Computed properties of Na2CdBr2Cl2 (Cmmm)

This crystal was derived from Na2CdBr4 (Cmmm; itself a constructed crystal) by replacing 50% of the Br by Cl in an ordered pattern.

Method
The geometry is from PBEsol (VASP, 450 eV cutoff) under symmetry constraints. Single-point runs followed with the hybrid HSE06 (Quantum ESPRESSO). Values from the machine-learned potential PET-OMAD-S and SCAN+rVV10 (VASP) follow a separate relaxation.

Computing times, on virtual CPUs of a shared Intel Xeon server
Method | k-points | One run
PBEsol (VASP) | 4×4×6 | not given
SCAN+rVV10 (VASP) | 4×4×6 | not given
HSE06 (Quantum ESPRESSO) | 2×2×4 | 2.6 min on 12 CPUs
DD-r2SCANH (VASP) | 2×2×4 | not given
PET-OMAD-S | n/a | under 1 s on 1 CPU
One run is the wall time to compute the 7-atom cell from scratch, at fixed geometry with those k-points, plus any analysis of its bands, orbitals and charges, which differs between methods. One run of DD-r2SCANH (VASP) leaves out the run for its permittivity.

The formation energy's elemental references include the Br2 molecule. SCAN+rVV10 is the meta-GGA SCAN with nonlocal correlation for dispersion forces. SCAN+rVV10 typically makes a semiconductor's gap 0.8 eV too narrow.

Properties
Property | PBEsol | HSE06 | PET-OMAD-S | SCAN+rVV10
Band gap (eV) | 3.10 | 4.22 | n/a | 3.65
Formation energy (eV/atom) | −1.472 | n/a | −1.464 | −1.721
Volume per atom (Å³) | 26.27 | n/a | 26.45 | 25.50
Mean static permittivity | 6.2 | n/a | n/a | n/a
Bulk modulus (GPa) | 18 | n/a | 17 | n/a
Harmonic-mean electron mass (m_e) | 0.358 | n/a | n/a | 0.371

In PBEsol the gap is nearly direct; the valence edge is mainly Br p. The hybrid DD-r2SCANH in the program VASP disagrees on the band gap, giving 6.04 eV.

Stability
At 0 K, PBEsol finds no imaginary vibration at the zone centre. Its PBEsol energy of mixing from Na2CdBr4 and Na2CdCl4 in the Cmmm structure is −8 meV/atom.

Structure
The crystal is orthorhombic, Cmmm (No. 65), with a = 7.850 Å, b = 11.882 Å, c = 3.942 Å. Its sites are Na 4e (1/4, 1/4, 0); Br 4g (0.254, 0, 0); Cl 4j (0, 0.2755, 1/2); Cd 2c (0, 1/2, 1/2). Na has 2 Br at 2.97 and 4 Cl at 2.80 Å; Cd has 4 Br at 2.76 and 2 Cl at 2.67 Å.